Relaxed surfaces of Sc4N3H3 (P-3m1)

Miller indices refer to the conventional cell with roughly a = 6.6 Å, c = 5.3 Å. A slab's termination, or an adsorbate's site, needn't be the most stable one. Unless it was free, the lattice is the bulk crystal's, which may come from another functional.

A (0001) slab (12 H, 12 N and 16 Sc atoms), relaxed in r2SCAN:
40
Lattice="6.5779 0 0 -3.2889 5.6966 0 0 0 24.8411" pbc="T T F"
H 0 1.921 7.485
N 3.289 1.899 7.476
H -1.625 4.736 7.485
H 1.625 4.736 7.485
Sc 1.734 1.001 8.347
Sc 4.843 1.001 8.347
Sc 3.289 3.694 8.347
Sc 0 3.798 8.421
N -1.6 2.874 9.627
N 1.6 2.874 9.627
N 0 5.645 9.627
N 0 0 9.664
Sc 0 1.955 10.888
Sc -1.596 4.719 10.888
Sc 1.596 4.719 10.888
Sc 3.289 1.899 11.011
H 1.575 0.909 11.686
H 5.003 0.909 11.686
H 3.289 3.878 11.686
N 0 3.798 11.859
N 3.289 1.899 12.982
H 0 1.819 13.155
H -1.714 4.787 13.155
H 1.714 4.787 13.155
Sc 0 3.798 13.83
Sc 1.693 0.977 13.953
Sc 4.885 0.977 13.953
Sc 3.289 3.742 13.953
N 0 0 15.177
N 3.289 0.052 15.214
N 1.689 2.823 15.214
N 4.889 2.823 15.214
Sc 3.289 1.899 16.42
Sc 0 2.003 16.494
Sc -1.555 4.695 16.494
Sc 1.555 4.695 16.494
H 1.664 0.961 17.356
H 4.914 0.961 17.356
N 0 3.798 17.365
H 3.289 3.775 17.356

A (02-21) slab (30 H, 30 N and 40 Sc atoms), relaxed in r2SCAN:
100
Lattice="6.5779 0 0 -3.2889 12.482 0 0 0 26.629" pbc="T T F"
H 1.572 1.098 7.091
H 5.006 1.098 7.091
H 0 7.805 7.433
N 3.289 7.768 7.464
Sc 3.289 0.328 7.989
Sc -1.734 6.607 8.019
Sc 1.734 6.607 8.019
Sc 0 0.114 8.061
N 0 4.998 8.333
N -1.623 11.099 8.34
N 1.623 11.099 8.34
N 3.289 5.039 8.418
Sc 3.289 9.532 8.442
Sc 1.717 3.511 8.555
Sc 4.861 3.511 8.555
Sc 0 9.715 8.576
N 3.289 2.146 8.82
H 0 2.3 8.808
H -1.568 8.423 9.062
H 1.568 8.423 9.062
N 0 0.232 10.046
H -1.566 6.405 10.016
H 1.566 6.405 10.016
H 3.289 0.094 10.106
Sc -1.714 11.443 10.479
Sc 1.714 11.443 10.479
Sc 0 5.182 10.574
Sc 3.289 5.294 10.589
N 1.646 3.637 10.747
N 4.932 3.637 10.747
N 0 9.872 10.738
N 3.289 9.884 10.81
Sc 3.289 2.121 10.912
Sc 0 2.013 10.957
Sc -1.718 8.32 11.1
Sc 1.718 8.32 11.1
N 3.289 7.078 11.497
H 0 7.239 11.462
H 1.714 0.951 11.565
H 4.864 0.951 11.565
H -1.545 11.298 12.517
H 1.545 11.298 12.517
N 0 5.148 12.64
H 3.289 4.979 12.66
Sc 1.585 3.881 13.011
Sc 4.993 3.881 13.011
Sc 0 10.09 13.102
Sc 3.289 10.227 13.088
N 0 2.341 13.314
N 3.289 2.341 13.314
N -1.644 8.582 13.314
N 1.644 8.582 13.314
Sc 0 6.937 13.541
Sc 3.289 7.074 13.527
Sc 1.585 0.801 13.618
Sc 4.993 0.801 13.618
N 3.289 12.017 13.989
H 0 12.185 13.969
H 1.744 5.867 14.112
H 4.834 5.867 14.112
H 1.714 3.732 15.064
H 4.864 3.732 15.064
N 0 10.087 15.132
H 3.289 9.925 15.167
Sc -1.571 8.844 15.529
Sc 1.571 8.844 15.529
Sc 3.289 2.561 15.717
Sc 0 2.669 15.672
N 0 7.28 15.819
N 1.646 1.045 15.882
N 4.932 1.045 15.882
N 3.289 7.293 15.891
Sc 0 11.87 16.04
Sc 1.575 5.721 16.15
Sc 5.003 5.721 16.15
Sc 3.289 11.983 16.055
H 3.289 4.588 16.523
N 0 4.45 16.583
H -1.722 10.76 16.613
H 1.722 10.76 16.613
H -1.721 8.742 17.567
H 1.721 8.742 17.567
H 0 2.382 17.821
N 3.289 2.536 17.809
Sc 1.717 1.171 18.074
Sc 4.861 1.171 18.074
Sc 3.289 7.449 18.053
Sc 0 7.633 18.187
N 0 12.125 18.211
N 1.666 6.065 18.289
N 4.912 6.065 18.289
N 3.289 12.166 18.296
Sc 3.289 4.354 18.64
Sc 0 4.568 18.568
Sc -1.555 10.557 18.61
Sc 1.555 10.557 18.61
N 0 9.396 19.165
H 3.289 9.359 19.196
H 1.572 3.585 19.538
H 5.006 3.585 19.538
